Relaxed structures from a DFT study of these cases:
- Al on Zn's site with added H near the interface of amorphous HfO2 on amorphous InGaZn4O7
- Al on Zn's site near the interface of amorphous HfO2 on amorphous InGaZn4O7

They can include metastable forms and reference structures, such as a clean host or a free molecule. Learned potentials proposed many of the starting structures, and made any amorphous part.

A periodic cell (AlGa11HHf40In11O157Zn43), relaxed in r2SCAN:
264
Lattice="11 0 0 0 11 0 0 0 26.5684" pbc="T T T"
O 4.383 8.604 0.139
O 10.941 7.104 0.554
O 2.946 6.465 0.66
In 1.465 2.503 0.848
O 6.765 8.956 0.923
O 9.71 9.483 0.878
Zn 7.335 7.096 1.118
Zn 0.147 10.774 1.055
O 6.17 5.534 1.318
Zn 5.898 1.78 1.435
O 1.28 4.467 1.473
Zn 2.857 8.356 1.457
O 1.86 9.957 1.468
O 5.165 10.966 1.522
In 7.982 10.498 1.593
O 10.856 1.56 2.029
Zn 4.424 6.012 1.974
Zn 3.322 0.049 2.151
Zn 10.155 7.916 2.18
O 7.803 1.433 2.307
O 2.624 1.849 2.475
Zn 5.531 9.13 2.517
O 5.407 3.22 2.597
O 8.903 4.118 2.681
Zn 6.927 4.354 2.695
Ga 9.299 2.353 2.778
O 8.416 7.25 2.789
O 4.227 7.793 2.883
Zn 1.471 5.17 3.214
O 3.453 5.406 3.605
O 0.109 6.502 3.648
O 7.038 9.952 3.588
Zn 0.985 1.828 3.717
In 3.734 3.203 3.742
O 10.25 9.175 3.912
O 3.981 10.58 4.01
In 9.037 5.709 4.126
Zn 5.778 0.216 4.41
O 1.713 3.517 4.436
O 9.958 1.875 4.521
Zn 8.203 8.701 4.481
O 7.09 4.874 4.619
Ga 3.601 7.032 4.619
O 2.18 8.36 4.567
Zn 10.134 10.939 4.73
Ga 0.397 7.953 4.761
O 5.018 2.051 5.049
O 1.268 0.302 5.109
Ga 2.733 10.03 5.171
Zn 6.367 3.35 5.468
O 8.256 7.197 5.681
O 5.04 7.396 5.716
Zn 1.041 4.701 5.897
O 10.038 4.971 5.875
Zn 9.564 3.07 6.107
Zn 6.51 6.149 6.069
O 8.888 10.375 6.11
O 2.385 6.098 6.21
O 6.004 10.835 6.41
Ga 1.175 1.377 6.646
O 0.079 7.924 6.566
O 7.774 2.419 6.731
Zn 4.674 1.3 6.79
Zn 5.322 8.969 6.824
Ga 7.692 0.498 6.945
O 0.466 3.031 6.924
O 5.37 4.518 6.856
O 3.284 9.494 6.89
In 9.456 6.585 7.336
O 2.837 1.143 7.423
Zn 3.718 5.298 7.44
Zn 10.247 9.584 7.368
Zn 1.994 7.661 7.54
O 0.022 0.392 7.698
O 7.632 5.551 8.004
In 6.6 3.681 8.407
O 6.259 8.358 8.448
O 5.245 2.064 8.496
Ga 2.667 10.471 8.47
Zn 0.65 3.922 8.713
O 9.372 8.419 8.742
O 1.35 9.163 8.728
O 7.709 0.29 8.764
O 10.732 5.639 8.756
O 3.488 6.832 8.76
O 2.61 4.125 8.862
Zn 3.32 2.348 9.216
Ga 0.229 0.971 9.441
O 4.229 10.355 9.549
Zn 5.763 0.598 9.63
In 6.708 6.495 9.62
Zn 4.486 8.372 9.65
O 10.69 2.648 9.832
In 7.661 9.361 9.814
O 2.017 0.75 9.869
O 5.342 4.912 10.047
In 10.895 8.972 10.257
Zn 8.273 1.384 10.432
O 7.384 3.155 10.406
In 3.29 5.499 10.408
O 10.121 10.916 10.409
Ga 10.326 5.959 10.492
H 3.048 8.406 10.656
O 8.464 6.165 10.872
O 6.012 7.962 10.944
O 4.083 2.095 11.035
O 0.667 7.179 11.044
O 6.918 0.003 11.113
Zn 5.58 3.359 11.353
O 8.95 8.878 11.489
In 3.327 10.938 11.521
Zn 8.428 4.312 11.636
O 10.443 4.612 11.748
Zn 10.781 2.672 11.787
O 2.275 4.589 12.036
Al 2.078 7.93 12.02
O 1.613 9.699 12.065
Zn 9.402 10.658 12.245
O 9.089 1.642 12.29
O 3.635 6.844 12.28
Zn 2.746 2.659 12.385
Zn 8.276 7.405 12.551
O 4.724 9.754 12.617
Ga 5.129 7.94 12.656
O 1.01 1.846 12.995
Zn 6.391 10.781 12.962
Zn 0.6 5.482 13.109
O 5.161 4.007 13.157
O 3.694 0.956 13.451
O 6.547 7.021 13.457
O 8.193 4.128 13.563
Zn 3.513 5.15 13.572
O 1.434 7.299 13.587
Zn 1.041 10.9 13.727
O 6.548 1.621 13.79
Ga 8.275 2.292 13.865
O 9.575 6.686 13.858
O 10.201 10.016 13.867
Zn 6.482 5.079 14.004
Zn 10.75 8.171 14.279
O 7.194 9.584 14.291
O 2.963 3.243 14.378
O 10.964 4.331 14.646
Zn 4.079 10.294 14.611
Hf 4.807 2.253 14.661
O 4.529 8.24 14.728
O 2.176 9.784 14.94
Hf 1.158 2.742 14.996
O 9.312 1.532 15.182
Hf 9.286 5.296 15.348
O 3.062 5.791 15.398
Hf 2.562 7.752 15.401
Hf 8.764 10.318 15.392
Hf 6.525 7.852 15.547
O 7.275 5.905 15.635
O 0.981 0.927 15.653
O 4.779 0.706 16.015
O 5.118 3.798 16.005
O 0.626 7.787 16.067
O 8.484 8.344 16.137
O 8.22 3.77 16.22
O 7.562 0.444 16.571
O 10.332 9.948 16.57
O 1.858 3.365 16.821
Hf 1.354 10.337 16.905
O 5.344 6.555 17.003
O 5.879 9.098 17.028
Hf 3.405 4.69 17.091
Hf 8.755 2.077 17.211
O 9.798 6.013 17.152
O 2.886 8.764 17.177
Hf 6.606 4.701 17.375
Hf 10.155 8.017 17.467
Hf 5.847 0.074 17.673
O 1.996 0.743 18.117
O 10.244 3.503 18.072
Hf 4.46 7.92 18.192
O 10.165 0.997 18.274
O 7.243 2.84 18.311
O 2.975 6.234 18.334
Hf 0.913 2.33 18.526
O 4.879 4.255 18.483
O 0.399 9.37 18.619
O 7.66 5.801 18.745
O 8.791 8.651 18.921
O 7.466 0.255 19.034
O 4.694 9.889 18.955
O 5.092 1.492 19.215
Hf 9.546 5.112 19.193
O 2.292 3.8 19.26
O 0.273 6.834 19.306
Hf 9.341 10.605 19.573
O 5.626 7.427 19.829
Hf 4.176 3.23 20.083
Hf 1.824 5.667 20.104
Hf 7.187 1.979 20.315
Hf 7.656 7.696 20.295
O 8.63 3.63 20.373
Hf 1.066 8.771 20.384
O 0.605 1.991 20.517
O 2.735 7.566 20.637
O 2.382 10.311 20.581
Hf 4.342 10.967 20.561
O 10.924 4.671 20.743
O 8.967 1.12 20.841
O 8.961 6.398 20.938
O 10.859 10.333 21.046
O 5.885 3.411 21.108
O 3.321 1.669 21.182
O 3.574 5.006 21.199
O 8.333 9.509 21.286
O 6.145 0.516 21.443
Hf 9.989 2.739 21.575
Hf 4.681 7.357 21.673
Hf 1.569 0.723 21.846
O 4.7 9.43 21.885
O 10.943 7.968 22.06
O 6.699 7.971 22.163
O 1.394 5.921 22.318
Hf 10.199 5.892 22.48
O 7.853 2.528 22.668
O 5.739 5.869 22.652
Hf 6.578 10.027 22.719
O 10.823 1.143 22.948
O 1.723 3.231 22.947
Hf 9.882 9.854 22.855
Hf 6.532 4.052 22.977
O 1.598 9.713 23.012
Hf 2.943 4.658 23.145
O 10.292 3.934 23.209
O 8.267 5.474 23.446
O 3.564 7.279 23.368
Hf 1.533 7.696 23.46
O 4.614 3.464 23.632
O 8.274 10.874 23.557
O 2.355 0.977 23.79
O 8.832 8.249 23.78
Hf 7.096 7.065 24.1
O 5.717 0.581 24.238
Hf 0.527 2.459 24.491
O 10.952 6.712 24.479
O 6.047 8.878 24.509
Hf 7.749 1.49 24.66
O 10.758 9.675 24.754
Hf 4.055 1.869 24.86
Zn 9.127 4.129 24.904
O 2.45 5.663 24.858
O 7.17 3.561 24.976
Hf 1.826 10.419 25.014
O 9.535 2.084 25.111
O 5.588 6.101 25.26
O 2.133 8.398 25.284
Hf 3.9 7.149 25.478
O 2.387 2.904 25.583
Hf 9.84 8.088 25.648
O 10.975 4.098 25.74
O 3.654 0.013 25.771
O 8.176 6.994 25.916
O 0.806 0.876 26.055
Hf 5.551 10.17 26.071
O 7.283 0.37 26.319
Zn 5.898 4.387 26.272
O 5.098 2.59 26.387
Hf 1.084 5.634 26.406

A periodic cell (AlGa11HHf40In11O157Zn43, charge +2), relaxed in r2SCAN:
264
Lattice="11 0 0 0 11 0 0 0 26.5684" pbc="T T T"
O 4.409 8.605 0.1
O 2.962 6.467 0.633
O 10.955 7.114 0.559
In 1.497 2.522 0.849
O 6.782 8.975 0.913
O 9.725 9.492 0.9
Zn 0.156 10.795 1.044
Zn 7.322 7.108 1.103
O 6.166 5.545 1.313
Zn 2.861 8.375 1.383
Zn 5.879 1.804 1.463
O 1.308 4.485 1.48
O 1.871 9.974 1.452
O 5.169 10.982 1.516
In 7.992 10.525 1.575
O 10.86 1.583 2.015
Zn 4.404 5.989 1.951
Zn 3.327 0.06 2.158
Zn 10.158 7.916 2.186
O 7.79 1.455 2.285
O 2.618 1.856 2.496
Zn 5.54 9.172 2.484
O 5.374 3.252 2.618
Ga 9.292 2.373 2.741
O 8.885 4.136 2.662
Zn 6.91 4.366 2.695
O 8.407 7.242 2.784
O 4.25 7.816 2.82
Zn 1.454 5.177 3.237
O 3.432 5.447 3.629
O 7.034 9.966 3.595
Zn 0.965 1.836 3.721
O 0.082 6.493 3.676
In 3.71 3.216 3.768
O 10.221 9.159 3.949
O 3.972 10.561 4.024
In 9.031 5.689 4.125
Zn 8.152 8.618 4.382
Zn 5.767 0.187 4.459
O 9.924 1.885 4.493
O 1.694 3.523 4.463
Ga 3.665 7.118 4.511
O 7.077 4.862 4.631
O 2.17 8.328 4.566
Zn 10.058 10.949 4.662
Ga 0.382 7.937 4.793
O 1.228 0.286 5.1
O 5.002 2.038 5.062
Ga 2.693 10.02 5.157
Zn 6.324 3.358 5.474
O 8.235 7.184 5.673
O 5.01 7.406 5.722
O 10.003 4.932 5.893
Zn 1.001 4.643 5.953
Zn 9.502 3.035 6.091
Zn 6.481 6.149 6.06
O 8.855 10.515 6.125
O 2.266 6.037 6.393
O 5.97 10.836 6.491
O 0.043 7.937 6.602
Ga 1.126 1.302 6.662
Zn 4.619 1.302 6.792
O 7.718 2.434 6.795
O 5.333 4.533 6.877
Zn 5.262 8.966 6.86
O 3.225 9.479 6.876
Ga 7.639 0.534 7.025
O 0.372 2.93 6.953
Zn 10.088 9.557 7.245
In 9.425 6.524 7.321
O 2.801 1.133 7.435
Zn 3.686 5.298 7.479
Zn 1.964 7.593 7.602
O 0.163 0.169 7.785
O 7.617 5.523 8.021
In 6.564 3.673 8.414
Ga 2.631 10.427 8.448
O 5.204 2.057 8.519
O 6.214 8.312 8.469
O 9.231 8.399 8.642
Zn 0.584 3.853 8.716
O 10.732 5.625 8.781
O 7.742 0.275 8.868
O 2.55 4.071 8.904
O 3.49 6.84 8.925
O 1.54 8.985 8.957
Zn 3.287 2.304 9.217
Ga 0.255 0.871 9.488
O 4.235 10.313 9.474
Zn 5.726 0.564 9.578
In 6.674 6.455 9.626
Zn 4.466 8.361 9.709
O 10.663 2.533 9.837
O 2.066 0.716 9.898
In 7.527 9.318 9.854
O 5.321 4.861 10.044
In 10.749 8.739 10.037
O 7.333 3.151 10.447
In 3.238 5.382 10.441
Ga 10.352 5.881 10.53
Zn 8.086 1.374 10.561
O 10.491 10.713 10.644
O 8.478 6.139 10.862
O 6.056 7.932 11.003
O 4.032 2.087 11.104
O 0.712 7.17 11.076
O 6.717 10.949 11.18
Zn 5.548 3.357 11.382
O 8.885 8.832 11.423
In 3.394 10.939 11.482
Zn 8.403 4.303 11.636
H 0.772 10.247 11.591
O 3.672 8.868 11.699
Zn 10.742 2.585 11.789
O 10.421 4.527 11.752
O 2.141 4.486 12.096
Al 2.123 7.964 12.068
O 3.595 6.553 12.214
O 1.466 9.82 12.151
Zn 9.325 10.555 12.239
O 9.06 1.543 12.293
Zn 2.613 2.618 12.295
Zn 8.227 7.364 12.526
Ga 5 7.761 12.609
O 0.983 1.741 13.002
Zn 0.587 5.456 13.113
Zn 6.3 10.901 13.087
O 5.159 3.969 13.193
O 4.354 0.372 13.33
O 6.504 6.964 13.454
O 8.233 4.12 13.559
Zn 3.484 5.025 13.562
O 1.474 7.344 13.599
O 9.594 6.654 13.804
O 6.661 1.695 13.905
Ga 8.381 2.3 13.923
O 10.142 9.955 13.878
Zn 0.906 10.902 13.916
Zn 6.498 5.033 14.024
O 7.16 9.599 14.25
O 3.027 2.847 14.267
Zn 10.737 8.13 14.304
O 4.487 8.297 14.484
O 10.995 4.296 14.642
Hf 4.918 2.271 14.735
Zn 4.06 10.249 14.92
Hf 1.177 2.697 15.014
O 2.136 9.769 14.989
O 9.414 1.511 15.212
Hf 9.296 5.264 15.316
O 3.044 5.709 15.348
Hf 2.537 7.69 15.42
Hf 8.75 10.261 15.423
Hf 6.522 7.837 15.497
O 7.291 5.888 15.633
O 0.971 0.916 15.725
O 5.152 3.796 16.003
O 4.746 0.754 16.091
O 0.637 7.669 16.064
O 8.446 8.316 16.112
O 8.243 3.726 16.185
O 7.573 0.452 16.55
O 10.357 9.859 16.572
O 1.933 3.345 16.765
O 5.303 6.604 16.908
O 5.81 9.142 16.915
Hf 1.363 10.316 16.981
Hf 3.419 4.718 17.14
O 9.767 5.976 17.113
O 2.927 8.792 17.139
Hf 8.799 2.058 17.23
Hf 6.663 4.699 17.382
Hf 10.19 7.945 17.507
Hf 5.876 0.102 17.7
O 2.046 0.734 18.148
O 10.275 3.476 18.064
Hf 4.489 7.945 18.175
O 10.229 0.949 18.256
O 7.29 2.88 18.313
O 2.975 6.299 18.299
Hf 0.95 2.326 18.521
O 4.923 4.303 18.473
O 0.485 9.278 18.642
O 7.679 5.827 18.731
O 8.808 8.661 18.898
O 7.513 0.311 19.013
O 4.76 9.901 18.966
O 5.129 1.519 19.203
O 2.332 3.856 19.175
Hf 9.581 5.115 19.182
O 0.202 6.714 19.19
Hf 9.35 10.611 19.598
O 5.637 7.428 19.807
Hf 4.206 3.267 20.081
Hf 1.8 5.679 20.105
Hf 7.223 2.022 20.337
Hf 7.677 7.696 20.282
O 8.661 3.655 20.384
O 0.643 2.029 20.498
Hf 1.137 8.862 20.462
Hf 4.389 0.01 20.567
O 2.729 7.567 20.641
O 2.427 10.375 20.618
O 10.952 4.673 20.746
O 9.003 1.154 20.831
O 8.979 6.403 20.93
O 10.88 10.385 21.047
O 5.907 3.453 21.096
O 3.366 1.721 21.171
O 3.545 4.98 21.197
O 8.359 9.525 21.267
O 6.184 0.543 21.437
Hf 10.025 2.771 21.579
Hf 4.704 7.381 21.67
Hf 1.605 0.806 21.873
O 4.736 9.453 21.866
O 10.972 7.97 22.038
O 6.727 7.983 22.143
O 1.399 5.913 22.317
Hf 10.191 5.917 22.498
O 5.745 5.891 22.63
O 7.849 2.55 22.651
Hf 6.62 10.035 22.703
O 1.696 3.166 22.9
Hf 9.931 9.874 22.872
O 10.841 1.163 22.956
Hf 6.533 4.078 22.984
O 1.564 9.713 22.999
Hf 2.906 4.611 23.135
O 10.296 3.961 23.22
O 8.269 5.49 23.446
O 3.586 7.332 23.36
Hf 1.55 7.685 23.466
O 8.306 10.893 23.538
O 4.61 3.477 23.623
O 2.418 0.958 23.784
O 8.867 8.259 23.766
Hf 7.119 7.09 24.097
O 5.732 0.606 24.232
Hf 0.508 2.472 24.517
O 10.958 6.727 24.479
O 6.087 8.907 24.486
Hf 7.756 1.499 24.647
O 2.443 5.686 24.82
O 10.764 9.708 24.78
Hf 4.079 1.878 24.868
Zn 9.124 4.148 24.918
O 7.176 3.569 24.971
Hf 1.847 10.427 25.015
O 9.538 2.099 25.122
O 5.614 6.108 25.241
O 2.14 8.407 25.285
Hf 3.923 7.146 25.451
O 2.388 2.937 25.553
Hf 9.855 8.107 25.657
O 3.67 0.029 25.784
O 10.973 4.117 25.751
O 8.187 7.02 25.912
O 0.831 0.898 26.05
Hf 5.569 10.185 26.055
O 7.304 0.371 26.295
Zn 5.913 4.397 26.27
O 5.101 2.609 26.404
Hf 1.097 5.646 26.405

A periodic cell (AlGa11HHf40In11O157Zn43, charge +2), relaxed in r2SCAN:
264
Lattice="11 0 0 0 11 0 0 0 26.5684" pbc="T T T"
O 4.381 8.61 0.167
O 10.949 7.099 0.535
O 2.954 6.472 0.681
In 1.505 2.477 0.854
O 6.788 8.961 0.91
O 9.734 9.486 0.854
Zn 7.345 7.099 1.104
Zn 0.195 10.752 1.06
O 6.19 5.531 1.315
Zn 5.935 1.777 1.409
O 1.308 4.442 1.486
Zn 2.87 8.349 1.484
O 5.181 10.969 1.529
O 1.86 9.931 1.611
In 8.011 10.507 1.56
O 10.904 1.543 2.032
Zn 4.449 6.019 1.967
Zn 3.351 0.036 2.178
Zn 10.197 7.929 2.151
O 7.846 1.429 2.302
O 2.669 1.843 2.482
Zn 5.562 9.143 2.505
O 5.484 3.186 2.632
O 8.953 4.114 2.649
Ga 9.346 2.348 2.75
Zn 6.981 4.351 2.66
O 8.459 7.245 2.769
O 4.29 7.785 2.907
Zn 1.532 5.161 3.216
O 3.508 5.401 3.624
O 0.171 6.507 3.624
O 7.083 9.954 3.58
Zn 1.032 1.821 3.718
In 3.783 3.19 3.73
O 10.295 9.173 3.896
O 4.048 10.573 4.03
In 9.115 5.694 4.079
Zn 5.839 0.23 4.396
O 1.773 3.501 4.447
Zn 8.238 8.648 4.384
O 10 1.878 4.504
O 7.155 4.873 4.598
Ga 3.686 7.032 4.619
O 2.255 8.342 4.608
Ga 0.462 7.962 4.722
Zn 10.162 10.944 4.669
O 1.325 0.295 5.116
O 5.059 2.042 5.07
Ga 2.79 10.029 5.175
Zn 6.391 3.363 5.415
O 8.337 7.197 5.654
O 10.132 4.956 5.832
O 5.1 7.378 5.779
Zn 1.128 4.662 5.905
Zn 6.596 6.137 6.02
Zn 9.616 3.071 6.067
O 8.956 10.437 6.107
O 2.446 6.071 6.255
O 6.062 10.833 6.428
O 0.162 7.937 6.541
Ga 1.233 1.348 6.656
O 7.81 2.45 6.704
Zn 4.711 1.289 6.799
Zn 5.399 8.992 6.791
Ga 7.743 0.543 6.912
O 0.494 2.986 6.941
O 5.424 4.507 6.894
O 3.351 9.513 6.905
In 9.584 6.55 7.256
Zn 10.277 9.572 7.275
O 2.89 1.151 7.474
Zn 3.779 5.297 7.469
Zn 2.059 7.655 7.5
O 0.199 0.264 7.743
O 7.759 5.474 7.888
In 6.682 3.607 8.357
O 5.276 2.021 8.536
O 6.389 8.407 8.534
Ga 2.688 10.457 8.484
O 7.788 0.392 8.737
Zn 0.663 3.887 8.716
O 9.475 8.404 8.689
O 10.766 5.615 8.76
O 3.52 6.879 8.807
O 1.542 9.037 8.847
O 2.628 4.138 8.899
Zn 3.342 2.35 9.221
In 6.89 6.488 9.429
Ga 0.249 0.933 9.464
Zn 4.572 8.332 9.536
O 4.214 10.233 9.627
Zn 5.74 0.538 9.657
In 7.894 9.492 9.69
O 10.688 2.605 9.826
O 2.04 0.723 9.906
O 5.372 5.04 10.123
In 10.972 8.952 10.213
O 7.363 3.195 10.394
In 3.262 5.522 10.425
O 10.118 10.848 10.389
Zn 8.234 1.438 10.453
Ga 10.302 5.924 10.481
O 8.454 6.162 10.848
O 5.825 7.573 10.986
O 4.064 2.119 11.064
O 0.6 7.148 11.078
O 6.946 10.964 11.071
H 5.525 6.66 11.172
Zn 5.547 3.417 11.331
O 8.89 8.836 11.457
In 3.303 10.954 11.561
Zn 8.392 4.332 11.659
O 10.425 4.578 11.739
Zn 10.726 2.632 11.787
O 3.454 7.222 11.911
O 1.616 9.612 11.953
O 2.319 4.66 12.12
Al 1.842 7.877 12.164
Zn 9.365 10.606 12.229
O 9.053 1.601 12.293
Zn 2.697 2.66 12.378
O 4.777 9.783 12.515
Zn 8.188 7.422 12.576
Ga 4.929 8.005 12.839
Zn 6.404 10.778 12.947
O 0.983 1.806 12.968
Zn 0.529 5.423 13.145
O 5.114 4.012 13.164
O 3.646 0.887 13.487
O 6.415 7.025 13.465
O 8.14 4.107 13.556
Zn 3.455 4.981 13.73
O 1.347 7.202 13.692
O 6.514 1.603 13.787
O 10.174 9.968 13.847
Zn 0.978 10.88 13.773
Ga 8.245 2.276 13.883
O 9.479 6.662 13.867
Zn 6.437 5.064 14.028
O 7.191 9.555 14.263
O 2.902 3.15 14.384
Zn 10.644 8.123 14.38
O 10.892 4.287 14.646
Hf 4.777 2.216 14.682
O 4.418 8.257 14.7
Zn 3.979 10.3 14.696
O 2.083 9.7 14.94
Hf 1.077 2.692 15.005
O 9.309 1.514 15.181
Hf 9.232 5.268 15.379
O 3.033 5.762 15.423
Hf 8.734 10.307 15.39
Hf 2.468 7.706 15.524
O 0.951 0.87 15.632
O 7.232 5.886 15.635
Hf 6.503 7.843 15.574
O 4.72 0.7 16.039
O 5.048 3.775 16.006
O 0.558 7.692 16.125
O 8.431 8.326 16.147
O 8.162 3.729 16.2
O 7.512 0.442 16.531
O 10.305 9.886 16.545
O 1.772 3.344 16.796
O 5.326 6.596 16.995
O 5.806 9.12 16.991
Hf 1.302 10.344 16.958
Hf 3.334 4.646 17.148
Hf 8.701 2.054 17.238
O 9.73 5.995 17.178
O 2.835 8.808 17.221
Hf 6.563 4.696 17.388
Hf 10.101 7.995 17.526
Hf 5.822 0.087 17.689
O 1.965 0.771 18.113
O 10.179 3.486 18.081
O 10.161 0.974 18.237
Hf 4.439 7.931 18.216
O 7.21 2.87 18.327
O 2.927 6.268 18.278
Hf 0.863 2.344 18.535
O 4.842 4.268 18.486
O 7.604 5.789 18.75
O 0.317 9.405 18.653
O 8.715 8.674 18.911
O 7.483 0.316 18.99
O 4.713 9.89 18.976
O 5.07 1.498 19.212
O 2.281 3.84 19.19
Hf 9.486 5.098 19.211
O 0.247 6.874 19.294
Hf 9.334 10.607 19.582
O 5.6 7.43 19.833
Hf 4.149 3.242 20.101
Hf 1.786 5.687 20.103
Hf 7.169 1.991 20.334
Hf 7.624 7.714 20.316
O 8.6 3.642 20.398
Hf 1.052 8.79 20.402
O 0.59 2.016 20.519
O 2.363 10.334 20.548
O 2.728 7.576 20.603
Hf 4.322 10.982 20.566
O 10.909 4.685 20.729
O 8.96 1.134 20.832
O 8.942 6.413 20.927
O 5.859 3.424 21.108
O 10.847 10.358 21.058
O 3.297 1.687 21.176
O 3.529 5 21.185
O 8.319 9.522 21.278
O 6.133 0.521 21.435
Hf 9.973 2.748 21.592
Hf 4.656 7.383 21.683
Hf 1.551 0.731 21.844
O 4.666 9.452 21.9
O 10.923 7.988 22.057
O 6.67 7.998 22.171
O 1.373 5.945 22.306
Hf 10.176 5.909 22.484
O 5.711 5.885 22.64
O 7.825 2.53 22.662
Hf 6.542 10.05 22.743
Hf 9.85 9.865 22.852
O 10.814 1.163 22.952
O 1.701 3.261 22.965
Hf 6.516 4.073 22.975
O 1.625 9.717 22.976
O 10.268 3.954 23.212
Hf 2.928 4.685 23.15
O 8.239 5.49 23.431
O 3.532 7.267 23.363
Hf 1.505 7.711 23.469
O 4.597 3.484 23.633
O 8.251 10.886 23.561
O 2.365 0.994 23.767
O 8.804 8.265 23.78
Hf 7.076 7.075 24.104
O 5.7 0.585 24.234
Hf 0.514 2.477 24.502
O 10.926 6.715 24.46
O 6.008 8.881 24.518
Hf 7.739 1.511 24.659
O 10.775 9.654 24.715
Hf 4.049 1.885 24.859
Zn 9.113 4.151 24.915
O 2.434 5.677 24.875
O 7.161 3.577 24.969
Hf 1.832 10.434 24.973
O 9.524 2.093 25.114
O 5.571 6.111 25.261
O 2.141 8.424 25.281
Hf 3.887 7.168 25.485
O 2.376 2.911 25.584
Hf 9.835 8.085 25.635
O 10.957 4.108 25.746
O 3.639 0.025 25.78
O 8.177 6.981 25.904
O 0.814 0.859 26.051
Hf 5.536 10.179 26.079
O 7.259 0.4 26.322
Zn 5.888 4.398 26.263
O 5.088 2.604 26.393
Hf 1.088 5.613 26.429
